Relaxed surfaces of Si2La2Be31 (P-3)

Miller indices refer to the conventional cell with roughly a = 3.9 Å, c = 53.0 Å. A slab's termination, or an adsorbate's site, needn't be the most stable one. Unless it was free, the lattice is the bulk crystal's, which may come from another functional.

A (0001) slab with Be52Si2 beyond the crystal's formula (Be114La4Si6), relaxed in r2SCAN:
124
Lattice="3.9228 0 0 -1.9614 3.3972 0 0 0 98.9897" pbc="T T F"
Si -0.017 2.234 7.593
Be 1.944 1.102 7.834
Be 1.944 3.367 7.835
Be 0.637 1.101 9.667
Be 2.597 2.234 9.667
Be 0.637 3.368 9.667
Be 1.944 1.102 11.475
Be -0.017 2.235 11.457
Be 1.944 3.367 11.476
Be 0.638 1.102 13.256
Be 2.597 2.235 13.256
Be 0.638 3.369 13.256
Be 1.945 1.103 15.041
Be -0.017 2.235 15.034
Be 1.945 3.368 15.041
Be 0.638 1.103 16.822
Be 2.598 2.236 16.822
Be 0.638 3.369 16.822
Be 1.945 1.104 18.605
Be -0.016 2.236 18.602
Be 1.945 3.369 18.605
Be 0.638 1.104 20.385
Be 2.599 2.237 20.385
Be 0.638 3.369 20.385
Be 1.946 1.105 22.168
Be -0.016 2.237 22.167
Be 1.946 3.369 22.169
Be 0.638 1.105 23.95
Be 2.6 2.237 23.95
Be 0.638 3.37 23.95
Be 1.946 1.106 25.732
Be -0.015 2.238 25.732
Be 1.946 3.37 25.733
Be 0.639 1.106 27.514
Be 2.6 2.238 27.514
Be 0.639 3.371 27.514
Be 1.947 1.107 29.297
Be -0.015 2.239 29.296
Be 1.947 3.371 29.297
Be 0.64 1.107 31.08
Be 2.601 2.24 31.08
Be 0.639 3.372 31.08
Be 1.947 1.108 32.864
Be -0.014 2.24 32.863
Be 1.947 3.373 32.864
Be 0.64 1.108 34.649
Be 2.602 2.241 34.649
Be 0.64 3.373 34.649
Be 1.948 1.109 36.441
Be -0.013 2.241 36.441
Be 1.948 3.374 36.44
Be 0.65 1.126 38.242
Be 2.612 2.226 38.242
Be 0.622 3.374 38.242
Be 1.949 3.375 39.957
Be 1.949 1.111 40.156
Be -0.012 2.243 40.153
La 1.958 3.392 42.816
Be -0.002 2.261 44.934
Si 1.959 1.128 44.968
La 1.96 3.395 47.206
Si 0 2.265 49.354
Si 1.961 1.132 49.635
La 0.001 0.002 51.784
Si 0.002 2.269 54.022
Be 1.964 1.136 54.056
La 0.003 0.006 56.173
Be 1.974 1.154 58.837
Be 0.012 2.287 58.834
Be 0.013 0.022 59.032
Be 1.339 0.023 60.747
Be -0.651 1.171 60.747
Be 1.311 2.271 60.748
Be 0.013 0.023 62.549
Be 1.975 1.156 62.549
Be 0.013 2.288 62.548
Be 1.321 0.024 64.341
Be -0.64 1.156 64.341
Be 1.321 2.289 64.341
Be 0.014 0.025 66.126
Be 1.975 1.157 66.126
Be 0.014 2.289 66.126
Be 1.322 0.025 67.91
Be -0.64 1.158 67.91
Be 1.322 2.29 67.91
Be 0.015 0.026 69.692
Be 1.976 1.158 69.693
Be 0.015 2.291 69.693
Be 1.323 0.026 71.476
Be -0.639 1.159 71.476
Be 1.322 2.291 71.476
Be 0.015 0.027 73.257
Be 1.977 1.159 73.258
Be 0.015 2.292 73.258
Be 1.323 0.027 75.04
Be -0.638 1.16 75.04
Be 1.323 2.292 75.04
Be 0.016 0.028 76.821
Be 1.977 1.16 76.823
Be 0.016 2.293 76.822
Be 1.324 0.028 78.604
Be -0.638 1.161 78.604
Be 1.323 2.293 78.604
Be 0.016 0.029 80.385
Be 1.978 1.161 80.388
Be 0.016 2.293 80.385
Be 1.324 0.029 82.168
Be -0.637 1.162 82.168
Be 1.324 2.294 82.168
Be 0.017 0.029 83.949
Be 0.017 2.294 83.949
Be 1.978 1.162 83.955
Be 1.324 0.029 85.733
Be -0.636 1.162 85.733
Be 1.324 2.296 85.733
Be 0.017 0.03 87.514
Be 1.978 1.162 87.532
Be 0.017 2.295 87.514
Be 1.324 0.029 89.322
Be -0.635 1.163 89.323
Be 1.324 2.296 89.323
Be 0.017 0.031 91.155
Be 0.017 2.295 91.155
Si 1.979 1.163 91.397

A (0001) slab with Be58Si2 beyond the crystal's formula (Be120La4Si6), relaxed in r2SCAN:
130
Lattice="3.9228 0 0 -1.9614 3.3972 0 0 0 102.6573" pbc="T T F"
Si -0.654 3.389 7.613
Be 3.268 1.125 7.855
Be 1.307 2.257 7.855
Be 0.653 1.126 9.687
Be 2.614 2.256 9.687
Be 0.655 3.389 9.687
Be 3.268 1.125 11.496
Be 1.307 2.257 11.496
Be -0.654 3.389 11.477
Be 0.653 1.126 13.276
Be 2.614 2.256 13.276
Be 0.655 3.389 13.276
Be 3.268 1.125 15.061
Be 1.307 2.257 15.061
Be -0.654 3.389 15.054
Be 0.653 1.125 16.841
Be 2.614 2.257 16.841
Be 0.654 3.389 16.841
Be 3.269 1.125 18.624
Be 1.307 2.257 18.624
Be -0.654 3.389 18.622
Be 0.653 1.125 20.405
Be 2.615 2.257 20.405
Be 0.654 3.389 20.405
Be 3.269 1.125 22.187
Be 1.307 2.257 22.187
Be -0.654 3.389 22.186
Be 0.653 1.125 23.969
Be 2.615 2.257 23.969
Be 0.653 3.389 23.969
Be -0.654 3.389 25.75
Be 3.269 1.124 25.75
Be 1.307 2.257 25.75
Be 0.653 1.124 27.532
Be 2.615 2.257 27.532
Be 0.653 3.389 27.532
Be 3.269 1.124 29.314
Be 1.307 2.257 29.314
Be -0.654 3.389 29.314
Be 0.653 1.124 31.096
Be 2.615 2.257 31.096
Be 0.653 3.389 31.096
Be 3.269 1.124 32.879
Be 1.307 2.256 32.879
Be -0.654 3.389 32.879
Be 0.654 1.124 34.662
Be 2.615 2.256 34.662
Be 0.653 3.389 34.662
Be 3.268 1.124 36.446
Be 1.307 2.256 36.446
Be -0.654 3.389 36.446
Be 0.654 1.125 38.237
Be 2.615 2.256 38.237
Be 0.653 3.389 38.237
Be 3.267 1.126 40.037
Be 1.306 2.253 40.037
Be -0.651 3.388 40.037
Be 0.658 1.131 41.868
Be 2.619 2.249 41.87
Be 0.645 3.388 41.869
La 0 0.001 44.676
Si 1.961 1.133 46.805
Be 0 2.265 46.765
La 0 0 49.052
Si 0 2.265 51.197
Si 1.961 1.132 51.461
La 0 0 53.605
Be 1.962 1.132 55.893
Si 0 2.264 55.852
La -1.961 3.396 57.981
Be 1.316 0.009 60.789
Be -0.658 1.148 60.788
Be 1.304 2.266 60.79
Be 2.612 0.009 62.621
Be 0.656 1.144 62.621
Be -1.306 2.271 62.621
Be 1.309 0.009 64.42
Be -0.654 1.142 64.42
Be 1.307 2.273 64.42
Be 2.615 0.009 66.211
Be 0.654 1.141 66.211
Be -1.307 2.273 66.211
Be 1.308 0.008 67.995
Be -0.654 1.141 67.995
Be 1.308 2.273 67.995
Be 2.615 0.008 69.779
Be 0.654 1.141 69.779
Be -1.307 2.273 69.779
Be 1.308 0.008 71.561
Be -0.654 1.141 71.561
Be 1.308 2.273 71.561
Be 2.615 0.008 73.344
Be 0.654 1.141 73.343
Be -1.307 2.273 73.343
Be 1.308 0.008 75.125
Be -0.653 1.141 75.125
Be 1.308 2.273 75.125
Be 2.616 0.008 76.907
Be 0.654 1.14 76.907
Be -1.307 2.273 76.907
Be 1.308 0.008 78.689
Be -0.653 1.14 78.689
Be 1.308 2.273 78.689
Be 2.616 0.008 80.471
Be 0.654 1.14 80.47
Be -1.307 2.273 80.47
Be 1.308 0.008 82.253
Be -0.653 1.14 82.253
Be 1.308 2.272 82.253
Be 2.616 0.008 84.036
Be 0.654 1.14 84.033
Be -1.307 2.273 84.033
Be 1.307 0.008 85.816
Be -0.653 1.141 85.816
Be 1.308 2.272 85.816
Be 2.616 0.008 87.603
Be 0.654 1.14 87.597
Be -1.307 2.273 87.596
Be 1.307 0.008 89.381
Be -0.653 1.141 89.381
Be 1.309 2.271 89.381
Be 2.616 0.008 91.18
Be 0.654 1.14 91.162
Be -1.307 2.273 91.162
Be 1.307 0.008 92.97
Be -0.653 1.141 92.97
Be 1.309 2.271 92.97
Be 0.654 1.14 94.803
Be -1.307 2.273 94.803
Si 2.616 0.008 95.044
